Relaxed structures from a DFT study of N on C's site at the 30° Shockley partial in C (Fd-3m)

They can include metastable forms and reference structures, such as a clean host or a free molecule. Learned potentials proposed many of the starting structures, and made any amorphous part.

The defect in the dipole's cell (C575N, charge +1), relaxed in r2SCAN:
576
Lattice="13.4648 -12.3769 0.6472 12.7765 12.3769 -0.4994 0 0 10.0687" pbc="T T T"
C 7.857 5.918 -0.176
C 10.813 3.852 -0.057
C 16.621 4.382 -0.077
C 12.256 5.909 -0.054
C 16.611 5.913 -0.087
C 9.328 6.43 -0.11
C 18.055 6.432 -0.129
C 9.341 7.982 -0.091
C 9.402 1.783 -0.024
C 13.777 1.8 0.01
C 10.849 2.31 -0.018
C 15.212 2.32 -0.013
C 15.181 3.86 -0.045
C 12.267 4.367 -0.045
C 13.711 6.421 -0.05
C 13.719 7.961 -0.035
C 10.817 8.486 -0.042
C 15.169 8.47 -0.044
C 10.857 10.028 0.009
C 15.192 10.009 -0.007
C 12.33 10.545 0.033
C 8.116 -0.292 0.133
C 12.399 -0.262 0.084
C 9.508 0.237 0.076
C 8.142 -1.854 0.205
C 18.381 -4.358 0.307
C 6.736 -3.942 0.311
C 6.735 -2.455 0.302
C 5.28 -4.429 0.373
C 19.858 -3.831 0.378
C 19.849 -2.246 0.358
C 3.85 -1.86 0.468
C 21.374 -1.794 0.605
C 3.884 -0.282 0.561
C 2.502 0.251 0.624
C 2.628 1.815 0.743
C 25.878 -0.264 0.764
C 24.46 0.269 0.801
C 4.129 2.317 0.805
N 21.501 -0.214 0.878
C 4.161 3.864 0.864
C 21.669 2.386 0.993
C 21.683 3.913 1.008
C 5.644 4.358 0.978
C 7.121 6.445 1.045
C 20.235 1.905 1.11
C 8.607 3.843 1.139
C 18.788 4.411 1.109
C 18.783 5.931 1.106
C 6.025 -0.437 1.201
C 7.182 1.745 1.155
C 15.95 1.81 1.247
C 8.638 2.295 1.187
C 17.377 2.34 1.2
C 13.003 3.854 1.224
C 17.352 3.877 1.169
C 10.07 4.365 1.179
C 14.45 4.37 1.214
C 10.062 5.913 1.168
C 14.438 5.908 1.204
C 11.526 6.424 1.199
C 15.885 6.422 1.184
C 11.538 7.969 1.218
C 15.889 7.954 1.194
C 13.001 8.479 1.235
C 14.58 -0.257 1.331
C 18.897 -0.213 1.307
C 11.659 0.252 1.333
C 16.011 0.267 1.304
C 11.594 1.795 1.266
C 13.037 2.313 1.257
C 13.035 10.022 1.278
C 14.492 10.537 1.28
C 11.751 -10.54 1.385
C 13.208 -10.027 1.387
C 13.24 -8.484 1.43
C 14.703 -7.974 1.447
C 13.236 -3.859 1.441
C 13.201 -2.318 1.407
C 10.289 -1.815 1.417
C 14.645 -1.8 1.398
C 10.228 -0.272 1.36
C 7.346 0.203 1.351
C 10.351 -7.958 1.47
C 10.354 -6.426 1.48
C 14.713 -6.429 1.465
C 11.802 -5.912 1.46
C 16.178 -5.918 1.496
C 11.789 -4.375 1.451
C 16.169 -4.37 1.486
C 8.887 -3.882 1.495
C 17.632 -3.848 1.526
C 8.861 -2.345 1.464
C 17.599 -2.3 1.477
C 6.008 -1.909 1.55
C 19.057 -1.752 1.512
C 20.202 0.445 1.486
C 19.118 -6.451 1.62
C 7.457 -5.936 1.559
C 7.451 -4.416 1.555
C 20.595 -4.365 1.687
C 4.557 -3.917 1.657
C 4.572 -2.393 1.672
C 22.077 -3.87 1.798
C 4.736 0.213 1.794
C 22.113 -2.318 1.862
C 23.613 -1.822 1.92
C 1.782 -0.272 1.865
C 0.362 0.259 1.901
C 23.735 -0.259 2.033
C 22.367 0.289 2.13
C 4.864 1.765 2.059
C 22.39 1.86 2.199
C 6.385 2.247 2.304
C 6.385 3.824 2.286
C 20.96 4.424 2.291
C 7.856 5.919 2.341
C 19.503 2.449 2.364
C 19.504 3.936 2.352
C 7.858 4.355 2.357
C 16.623 4.381 2.44
C 16.612 5.913 2.43
C 9.327 6.432 2.408
C 18.057 6.431 2.388
C 9.34 7.986 2.428
C 18.126 0.289 2.532
C 9.394 1.782 2.496
C 13.779 1.8 2.527
C 18.096 1.849 2.459
C 10.846 2.308 2.501
C 15.215 2.32 2.504
C 10.812 3.851 2.46
C 15.183 3.859 2.472
C 12.267 4.367 2.472
C 12.256 5.909 2.463
C 13.712 6.422 2.467
C 13.721 7.962 2.482
C 10.815 8.488 2.477
C 15.174 8.473 2.473
C 10.852 10.032 2.529
C 15.205 10.014 2.508
C 13.912 -10.55 2.632
C 12.406 -0.261 2.6
C 16.733 -0.243 2.587
C 9.469 0.24 2.606
C 13.84 0.257 2.58
C 12.323 10.546 2.553
C 11.051 -10.013 2.672
C 15.386 -10.035 2.656
C 11.07 -8.474 2.709
C 15.423 -8.492 2.706
C 12.522 -7.966 2.699
C 12.529 -6.426 2.714
C 13.983 -5.914 2.718
C 9.618 -4.386 2.742
C 13.972 -4.372 2.709
C 11.058 -3.864 2.71
C 15.426 -3.857 2.721
C 11.026 -2.325 2.677
C 15.39 -2.315 2.682
C 8.119 -1.835 2.727
C 12.462 -1.805 2.654
C 16.837 -1.788 2.688
C 8.024 -0.301 2.661
C 16.899 -7.988 2.755
C 8.184 -6.436 2.794
C 16.911 -6.436 2.774
C 9.629 -5.917 2.752
C 18.383 -5.925 2.841
C 18.381 -4.362 2.825
C 6.717 -3.899 2.833
C 6.701 -2.354 2.824
C 5.277 -4.42 2.891
C 19.857 -3.834 2.895
C 19.861 -2.266 2.876
C 3.885 -1.859 2.982
C 21.395 -1.781 3.111
C 3.988 -0.302 3.065
C 2.549 0.246 3.124
C 20.271 0.43 3.181
C 25.864 -0.263 3.29
C 21.58 -0.228 3.323
C 24.443 0.271 3.332
C 2.639 1.81 3.254
C 4.134 2.309 3.317
C 4.164 3.861 3.378
C 20.257 1.903 3.541
C 21.677 2.397 3.495
C 21.687 3.917 3.52
C 5.645 4.357 3.494
C 18.788 4.411 3.636
C 18.783 5.931 3.63
C 7.121 6.446 3.563
C 7.16 1.738 3.682
C 8.631 2.289 3.706
C 17.375 2.34 3.724
C 8.603 3.84 3.657
C 13.004 3.854 3.74
C 17.352 3.878 3.692
C 10.069 4.364 3.696
C 14.45 4.37 3.73
C 10.061 5.913 3.685
C 14.438 5.907 3.721
C 11.526 6.424 3.716
C 15.884 6.421 3.702
C 11.538 7.968 3.734
C 15.887 7.952 3.713
C 18.969 -0.208 3.764
C 11.663 0.252 3.842
C 16.005 0.266 3.831
C 11.596 1.795 3.781
C 15.949 1.81 3.769
C 13.038 2.313 3.773
C 13.001 8.479 3.751
C 13.036 10.022 3.792
C 14.494 10.537 3.792
C 11.745 -10.54 3.908
C 13.205 -10.026 3.907
C 13.238 -8.483 3.948
C 13.201 -2.318 3.925
C 10.29 -1.815 3.929
C 14.643 -1.8 3.917
C 10.235 -0.27 3.867
C 14.577 -0.257 3.856
C 7.27 0.201 3.936
C 10.353 -7.956 3.987
C 14.702 -7.973 3.965
C 10.355 -6.425 3.997
C 14.713 -6.429 3.983
C 11.802 -5.912 3.978
C 16.178 -5.917 4.014
C 11.789 -4.374 3.968
C 16.17 -4.369 4.003
C 8.888 -3.882 4.007
C 13.236 -3.859 3.958
C 17.636 -3.846 4.042
C 8.863 -2.345 3.975
C 17.607 -2.295 3.993
C 19.078 -1.744 4.018
C 19.118 -6.452 4.136
C 7.457 -5.936 4.069
C 7.451 -4.417 4.062
C 20.594 -4.364 4.206
C 4.553 -3.92 4.179
C 4.562 -2.401 4.208
C 5.983 -1.906 4.16
C 22.075 -3.866 4.321
C 22.107 -2.315 4.383
C 23.6 -1.816 4.445
C 1.792 -0.272 4.37
C 4.657 0.219 4.378
C 0.371 0.259 4.407
C 5.969 -0.434 4.524
C 23.69 -0.251 4.577
C 22.254 0.3 4.639
C 4.842 1.774 4.588
C 22.356 1.856 4.719
C 6.378 2.259 4.824
C 6.381 3.827 4.805
C 20.962 4.416 4.808
C 19.536 2.35 4.877
C 19.523 3.895 4.866
C 7.857 4.355 4.874
C 7.856 5.919 4.858
C 16.611 5.913 4.947
C 9.328 6.431 4.925
C 18.055 6.432 4.905
C 9.341 7.983 4.943
C 18.214 0.297 5.039
C 9.402 1.783 5.01
C 13.777 1.8 5.045
C 18.119 1.831 4.972
C 10.849 2.31 5.017
C 15.212 2.32 5.021
C 10.813 3.852 4.977
C 15.181 3.86 4.989
C 12.267 4.368 4.989
C 16.621 4.382 4.957
C 12.256 5.909 4.98
C 13.711 6.421 4.985
C 13.719 7.961 5
C 10.816 8.487 4.993
C 15.169 8.47 4.991
C 10.855 10.03 5.043
C 15.192 10.01 5.027
C 13.916 -10.55 5.146
C 12.4 -0.262 5.118
C 16.77 -0.245 5.092
C 9.508 0.237 5.11
C 13.833 0.256 5.098
C 12.328 10.546 5.068
C 11.035 -10.017 5.193
C 15.388 -10.037 5.171
C 11.066 -8.476 5.227
C 15.425 -8.493 5.221
C 12.52 -7.967 5.217
C 12.528 -6.426 5.232
C 13.983 -5.914 5.236
C 13.972 -4.372 5.226
C 11.056 -3.864 5.227
C 15.427 -3.856 5.238
C 11.024 -2.324 5.195
C 15.393 -2.313 5.198
C 8.142 -1.854 5.24
C 12.459 -1.805 5.171
C 16.845 -1.787 5.202
C 8.116 -0.292 5.167
C 16.9 -7.99 5.271
C 8.182 -6.436 5.311
C 16.912 -6.437 5.29
C 9.627 -5.918 5.269
C 9.615 -4.385 5.259
C 18.38 -4.361 5.342
C 6.736 -3.942 5.346
C 6.735 -2.455 5.337
C 18.383 -5.925 5.358
C 5.28 -4.429 5.408
C 19.854 -3.83 5.412
C 19.853 -2.254 5.396
C 3.85 -1.86 5.502
C 21.374 -1.771 5.64
C 3.883 -0.282 5.595
C 2.501 0.251 5.659
C 25.876 -0.263 5.799
C 24.458 0.268 5.836
C 2.627 1.815 5.777
C 4.129 2.317 5.839
C 21.5 -0.219 5.907
C 4.161 3.863 5.899
C 21.667 2.389 6.029
C 21.683 3.913 6.043
C 5.644 4.358 6.012
C 18.788 4.412 6.144
C 18.783 5.931 6.14
C 7.121 6.445 6.079
C 6.025 -0.437 6.235
C 7.182 1.745 6.189
C 20.231 1.905 6.15
C 8.638 2.295 6.221
C 17.377 2.341 6.235
C 8.607 3.843 6.173
C 17.352 3.878 6.203
C 10.07 4.365 6.213
C 14.45 4.37 6.248
C 10.062 5.914 6.202
C 14.438 5.908 6.239
C 11.526 6.425 6.234
C 15.885 6.422 6.219
C 15.889 7.954 6.228
C 18.892 -0.208 6.348
C 16.01 0.267 6.338
C 11.594 1.795 6.3
C 15.95 1.81 6.281
C 13.037 2.313 6.292
C 13.003 3.854 6.258
C 11.538 7.969 6.252
C 13.001 8.479 6.269
C 13.034 10.022 6.312
C 14.491 10.537 6.314
C 11.749 -10.541 6.42
C 13.206 -10.027 6.422
C 13.201 -2.318 6.441
C 14.645 -1.8 6.432
C 10.228 -0.272 6.394
C 14.579 -0.256 6.365
C 7.346 0.203 6.385
C 11.659 0.252 6.367
C 13.239 -8.484 6.464
C 10.351 -7.958 6.505
C 14.702 -7.974 6.481
C 10.354 -6.426 6.515
C 14.713 -6.43 6.5
C 11.802 -5.912 6.495
C 16.177 -5.919 6.531
C 11.789 -4.374 6.485
C 16.168 -4.371 6.52
C 8.887 -3.882 6.53
C 13.236 -3.859 6.475
C 8.861 -2.345 6.498
C 17.6 -2.301 6.512
C 10.289 -1.815 6.452
C 19.055 -1.75 6.543
C 20.212 0.432 6.498
C 7.457 -5.936 6.594
C 7.451 -4.416 6.59
C 17.631 -3.849 6.56
C 6.008 -1.909 6.584
C 19.118 -6.452 6.654
C 20.595 -4.365 6.721
C 4.557 -3.917 6.691
C 4.572 -2.393 6.706
C 22.078 -3.869 6.834
C 4.736 0.213 6.829
C 22.111 -2.323 6.893
C 1.781 -0.272 6.899
C 0.362 0.259 6.936
C 23.612 -1.821 6.956
C 23.736 -0.256 7.076
C 22.357 0.28 7.142
C 4.864 1.765 7.094
C 22.39 1.856 7.232
C 6.385 2.247 7.338
C 6.385 3.824 7.321
C 20.959 4.424 7.326
C 19.503 2.451 7.396
C 19.503 3.937 7.388
C 7.858 4.355 7.391
C 7.856 5.919 7.375
C 9.327 6.431 7.443
C 18.057 6.431 7.422
C 9.394 1.782 7.53
C 18.096 1.849 7.493
C 10.846 2.308 7.535
C 15.215 2.32 7.538
C 10.812 3.851 7.495
C 15.183 3.859 7.506
C 12.267 4.367 7.507
C 16.623 4.381 7.474
C 12.256 5.909 7.497
C 16.612 5.913 7.464
C 13.712 6.422 7.502
C 9.34 7.986 7.461
C 13.721 7.962 7.516
C 10.815 8.487 7.512
C 15.175 8.473 7.507
C 15.205 10.014 7.542
C 12.406 -0.261 7.634
C 16.729 -0.242 7.622
C 9.469 0.24 7.641
C 13.839 0.257 7.614
C 18.12 0.288 7.564
C 13.779 1.8 7.561
C 10.853 10.031 7.561
C 12.324 10.545 7.588
C 13.912 -10.55 7.666
C 11.048 -10.013 7.706
C 15.385 -10.035 7.69
C 11.071 -8.474 7.743
C 15.423 -8.492 7.741
C 12.521 -7.965 7.734
C 12.529 -6.426 7.749
C 13.971 -4.372 7.744
C 11.058 -3.864 7.744
C 11.027 -2.325 7.712
C 15.389 -2.315 7.716
C 12.462 -1.805 7.688
C 16.836 -1.788 7.722
C 8.024 -0.301 7.695
C 16.899 -7.988 7.79
C 8.184 -6.436 7.829
C 16.911 -6.436 7.808
C 9.629 -5.917 7.786
C 13.983 -5.914 7.753
C 9.618 -4.386 7.776
C 15.426 -3.857 7.756
C 8.119 -1.835 7.762
C 18.383 -5.925 7.875
C 5.277 -4.42 7.926
C 18.381 -4.361 7.858
C 6.717 -3.899 7.867
C 19.857 -3.833 7.928
C 6.701 -2.354 7.858
C 19.859 -2.266 7.908
C 3.885 -1.859 8.017
C 21.394 -1.782 8.143
C 3.988 -0.302 8.099
C 2.549 0.246 8.158
C 20.264 0.43 8.211
C 25.866 -0.264 8.328
C 2.639 1.81 8.288
C 21.572 -0.229 8.361
C 24.445 0.27 8.361
C 4.134 2.309 8.351
C 4.164 3.861 8.412
C 21.676 2.395 8.524
C 5.645 4.357 8.528
C 20.255 1.902 8.572
C 21.687 3.915 8.555
C 7.121 6.445 8.597
C 7.16 1.738 8.716
C 8.632 2.289 8.741
C 8.603 3.84 8.691
C 17.351 3.878 8.727
C 10.069 4.363 8.73
C 18.788 4.412 8.67
C 10.062 5.912 8.719
C 18.783 5.932 8.665
C 15.884 6.421 8.736
C 15.887 7.952 8.747
C 18.965 -0.205 8.795
C 11.596 1.795 8.815
C 15.948 1.811 8.804
C 13.038 2.313 8.808
C 17.375 2.341 8.757
C 13.004 3.854 8.775
C 14.45 4.37 8.765
C 14.438 5.907 8.756
C 11.526 6.423 8.75
C 11.539 7.967 8.768
C 13.002 8.478 8.785
C 13.037 10.021 8.826
C 14.495 10.537 8.827
C 11.746 -10.54 8.94
C 13.205 -10.026 8.941
C 10.235 -0.27 8.902
C 14.576 -0.256 8.891
C 11.663 0.252 8.876
C 16.004 0.266 8.865
C 13.238 -8.483 8.982
C 10.353 -7.956 9.021
C 14.702 -7.973 8.999
C 10.355 -6.425 9.032
C 14.713 -6.429 9.017
C 11.802 -5.912 9.012
C 16.178 -5.917 9.048
C 11.789 -4.374 9.003
C 16.17 -4.369 9.037
C 8.887 -3.882 9.041
C 13.235 -3.859 8.993
C 8.863 -2.345 9.01
C 13.201 -2.318 8.959
C 17.606 -2.295 9.026
C 10.29 -1.815 8.963
C 14.643 -1.8 8.952
C 19.076 -1.741 9.047
C 7.27 0.201 8.97
C 7.457 -5.936 9.103
C 7.451 -4.417 9.097
C 17.636 -3.845 9.076
C 19.118 -6.452 9.17
C 20.595 -4.363 9.239
C 4.553 -3.92 9.213
C 4.562 -2.401 9.242
C 5.983 -1.906 9.195
C 22.075 -3.869 9.357
C 22.109 -2.309 9.411
C 1.793 -0.272 9.405
C 4.657 0.219 9.412
C 0.373 0.259 9.442
C 23.604 -1.818 9.479
C 5.969 -0.434 9.559
C 23.692 -0.255 9.615
C 4.843 1.775 9.623
C 22.264 0.3 9.654
C 22.354 1.854 9.753
C 6.381 3.827 9.839
C 20.962 4.415 9.842
C 6.378 2.259 9.858
C 19.537 2.349 9.906
C 19.523 3.895 9.901
C 7.857 4.355 9.909
C 18.119 1.831 10.005
C 16.77 -0.245 10.127
C 13.833 0.256 10.133
C 18.214 0.297 10.068
C 13.917 -10.55 10.18
C 11.037 -10.02 10.226
C 15.389 -10.037 10.205
C 11.024 -2.324 10.229
C 15.393 -2.313 10.232
C 12.459 -1.805 10.206
C 16.844 -1.787 10.236
C 11.065 -8.477 10.261
C 15.425 -8.493 10.256
C 12.52 -7.968 10.251
C 16.9 -7.99 10.306
C 8.182 -6.436 10.346
C 12.528 -6.426 10.266
C 16.912 -6.436 10.325
C 9.627 -5.918 10.303
C 13.983 -5.914 10.27
C 9.615 -4.385 10.293
C 13.972 -4.372 10.261
C 11.056 -3.864 10.261
C 15.427 -3.856 10.273
C 18.384 -5.924 10.392
